Relaxed structures: Ag2MnGeS4

In Ag2MnGeS4, every Ag atom was replaced by Na, Cu or Au. Each began in the structure of Ag2MnGeS4, and the atoms and the lattice relaxed within its symmetry.

Ag2MnGeS4 (I-4), spin-polarized, relaxed in HSE06:
{"group": "I-4", "cell": {"a": 5.764, "c": 10.83}, "sites": [["Ag", "2a", 0, 0, 0], ["Ag", "2c", 0, 0.5, 0.25], ["Ge", "2d", 0, 0.5, 0.75], ["Mn", "2b", 0, 0, 0.5], ["S", "8g", 0.214, 0.732, 0.6312]]}

Ag2MnGeS4 (I-4), spin-polarized, relaxed in HISS:
{"group": "I-4", "cell": {"a": 5.757, "c": 10.788}, "sites": [["Ag", "2a", 0, 0, 0], ["Ag", "2c", 0, 0.5, 0.25], ["Ge", "2d", 0, 0.5, 0.75], ["Mn", "2b", 0, 0, 0.5], ["S", "8g", 0.2129, 0.7301, 0.632]]}

Na2MnGeS4 (I-4), spin-polarized, relaxed in PBEsol:
{"group": "I-4", "cell": {"a": 6.402, "c": 8.917}, "sites": [["Ge", "2d", 0, 0.5, 0.75], ["Mn", "2b", 0, 0, 0.5], ["Na", "2a", 0, 0, 0], ["Na", "2c", 0, 0.5, 0.25], ["S", "8g", 0.1851, 0.7318, 0.6187]]}

Na2MnGeS4 (I-4), spin-polarized, relaxed in r2SCAN+rVV10:
{"group": "I-4", "cell": {"a": 6.462, "c": 8.762}, "sites": [["Ge", "2d", 0, 0.5, 0.75], ["Mn", "2b", 0, 0, 0.5], ["Na", "2a", 0, 0, 0], ["Na", "2c", 0, 0.5, 0.25], ["S", "8g", 0.1883, 0.726, 0.6191]]}

Na2MnGeS4 (I-4), spin-polarized, relaxed in HSE06:
{"group": "I-4", "cell": {"a": 6.335, "c": 9.624}, "sites": [["Ge", "2d", 0, 0.5, 0.75], ["Mn", "2b", 0, 0, 0.5], ["Na", "2a", 0, 0, 0], ["Na", "2c", 0, 0.5, 0.25], ["S", "8g", 0.1889, 0.7271, 0.6258]]}

Na2MnGeS4 (I-4), spin-polarized, relaxed in HISS:
{"group": "I-4", "cell": {"a": 6.341, "c": 9.502}, "sites": [["Ge", "2d", 0, 0.5, 0.75], ["Mn", "2b", 0, 0, 0.5], ["Na", "2a", 0, 0, 0], ["Na", "2c", 0, 0.5, 0.25], ["S", "8g", 0.1885, 0.7248, 0.6259]]}

Cu2MnGeS4 (I-4), spin-polarized, relaxed in PBEsol:
{"group": "I-4", "cell": {"a": 5.254, "c": 10.637}, "sites": [["Cu", "2a", 0, 0, 0], ["Cu", "2c", 0, 0.5, 0.25], ["Ge", "2d", 0, 0.5, 0.75], ["Mn", "2b", 0, 0, 0.5], ["S", "8g", 0.2429, 0.2445, 0.8728]]}

Cu2MnGeS4 (I-4), spin-polarized, relaxed in r2SCAN+rVV10:
{"group": "I-4", "cell": {"a": 5.293, "c": 10.707}, "sites": [["Cu", "2a", 0, 0, 0], ["Cu", "2c", 0, 0.5, 0.25], ["Ge", "2d", 0, 0.5, 0.75], ["Mn", "2b", 0, 0, 0.5], ["S", "8g", 0.2374, 0.2455, 0.8706]]}

Cu2MnGeS4 (I-4), spin-polarized, relaxed in HSE06:
{"group": "I-4", "cell": {"a": 5.375, "c": 10.799}, "sites": [["Cu", "2a", 0, 0, 0], ["Cu", "2c", 0, 0.5, 0.25], ["Ge", "2d", 0, 0.5, 0.75], ["Mn", "2b", 0, 0, 0.5], ["S", "8g", 0.233, 0.2507, 0.869]]}

Cu2MnGeS4 (I-4), spin-polarized, relaxed in HISS:
{"group": "I-4", "cell": {"a": 5.365, "c": 10.774}, "sites": [["Cu", "2a", 0, 0, 0], ["Cu", "2c", 0, 0.5, 0.25], ["Ge", "2d", 0, 0.5, 0.75], ["Mn", "2b", 0, 0, 0.5], ["S", "8g", 0.2309, 0.2522, 0.8682]]}

Au2MnGeS4 (I-4), spin-polarized, unstable to distortion according to a learned potential, relaxed in PBEsol:
{"group": "I-4", "cell": {"a": 5.531, "c": 10.879}, "sites": [["Au", "2a", 0, 0, 0], ["Au", "2c", 0, 0.5, 0.25], ["Ge", "2d", 0, 0.5, 0.75], ["Mn", "2b", 0, 0, 0.5], ["S", "8g", 0.225, 0.7434, 0.6275]]}

Au2MnGeS4 (started in I-4), spin-polarized, unstable to distortion according to a learned potential, relaxed in r2SCAN+rVV10:
{"group": "P-4", "cell": {"a": 5.592, "c": 10.895}, "sites": [["Au", "1a", 0, 0, 0], ["Au", "1d", 0.5, 0.5, 0.5], ["Au", "2g", 0, 0.5, 0.2499], ["Ge", "2g", 0, 0.5, 0.75], ["Mn", "1b", 0, 0, 0.5], ["Mn", "1c", 0.5, 0.5, 0], ["S", "4h", 0.223, 0.7372, 0.6301], ["S", "4h", 0.2372, 0.277, 0.8699]]}

Au2MnGeS4 (I-4), spin-polarized, unstable to distortion according to a learned potential, relaxed in HSE06:
{"group": "I-4", "cell": {"a": 5.637, "c": 11.035}, "sites": [["Au", "2a", 0, 0, 0], ["Au", "2c", 0, 0.5, 0.25], ["Ge", "2d", 0, 0.5, 0.75], ["Mn", "2b", 0, 0, 0.5], ["S", "8g", 0.2229, 0.7335, 0.6317]]}

Au2MnGeS4 (started in I-4), spin-polarized, unstable to distortion according to a learned potential, relaxed in HISS:
{"group": "P-4", "cell": {"a": 5.62, "c": 11.007}, "sites": [["Au", "1a", 0, 0, 0], ["Au", "1d", 0.5, 0.5, 0.5], ["Au", "2g", 0, 0.5, 0.2501], ["Ge", "2g", 0, 0.5, 0.75], ["Mn", "1b", 0, 0, 0.5], ["Mn", "1c", 0.5, 0.5, 0], ["S", "4h", 0.2219, 0.7315, 0.6327], ["S", "4h", 0.2315, 0.2781, 0.8673]]}

Au2MnGeS4 (I-4), held on the lattice of Ag2MnGeS4, spin-polarized, relaxed in r2SCAN:
{"group": "I-4", "cell": {"a": 5.733, "c": 10.739}, "sites": [["Au", "2a", 0, 0, 0], ["Au", "2c", 0, 0.5, 0.25], ["Ge", "2d", 0, 0.5, 0.75], ["Mn", "2b", 0, 0, 0.5], ["S", "8g", 0.2218, 0.7354, 0.6301]]}

Au2MnGeS4 (I-4), held on the lattice of Ag2MnGeS4, spin-polarized, relaxed in PBEsol:
{"group": "I-4", "cell": {"a": 5.608, "c": 10.733}, "sites": [["Au", "2a", 0, 0, 0], ["Au", "2c", 0, 0.5, 0.25], ["Ge", "2d", 0, 0.5, 0.75], ["Mn", "2b", 0, 0, 0.5], ["S", "8g", 0.2249, 0.7427, 0.6274]]}

Au2MnGeS4 (started in I-4), held on the lattice of Ag2MnGeS4, spin-polarized, relaxed in r2SCAN+rVV10:
{"group": "P-4", "cell": {"a": 5.706, "c": 10.672}, "sites": [["Au", "1a", 0, 0, 0], ["Au", "1d", 0.5, 0.5, 0.5], ["Au", "2g", 0, 0.5, 0.2499], ["Ge", "2g", 0, 0.5, 0.75], ["Mn", "1b", 0, 0, 0.5], ["Mn", "1c", 0.5, 0.5, 0], ["S", "4h", 0.2223, 0.7361, 0.6299], ["S", "4h", 0.2361, 0.2777, 0.8701]]}

Au2MnGeS4 (started in I-4), held on the lattice of Ag2MnGeS4, spin-polarized, relaxed in HSE06:
{"group": "P-4", "cell": {"a": 5.764, "c": 10.833}, "sites": [["Au", "1a", 0, 0, 0], ["Au", "1d", 0.5, 0.5, 0.5], ["Au", "2g", 0, 0.5, 0.2499], ["Ge", "2g", 0, 0.5, 0.75], ["Mn", "1b", 0, 0, 0.5], ["Mn", "1c", 0.5, 0.5, 0], ["S", "4h", 0.2216, 0.732, 0.6315], ["S", "4h", 0.232, 0.2784, 0.8685]]}

Au2MnGeS4 (started in I-4), held on the lattice of Ag2MnGeS4, spin-polarized, relaxed in HISS:
{"group": "P-4", "cell": {"a": 5.757, "c": 10.788}, "sites": [["Au", "1a", 0, 0, 0], ["Au", "1d", 0.5, 0.5, 0.5], ["Au", "2g", 0, 0.5, 0.2499], ["Ge", "2g", 0, 0.5, 0.75], ["Mn", "1b", 0, 0, 0.5], ["Mn", "1c", 0.5, 0.5, 0], ["S", "4h", 0.2203, 0.7298, 0.6324], ["S", "4h", 0.2298, 0.2797, 0.8676]]}
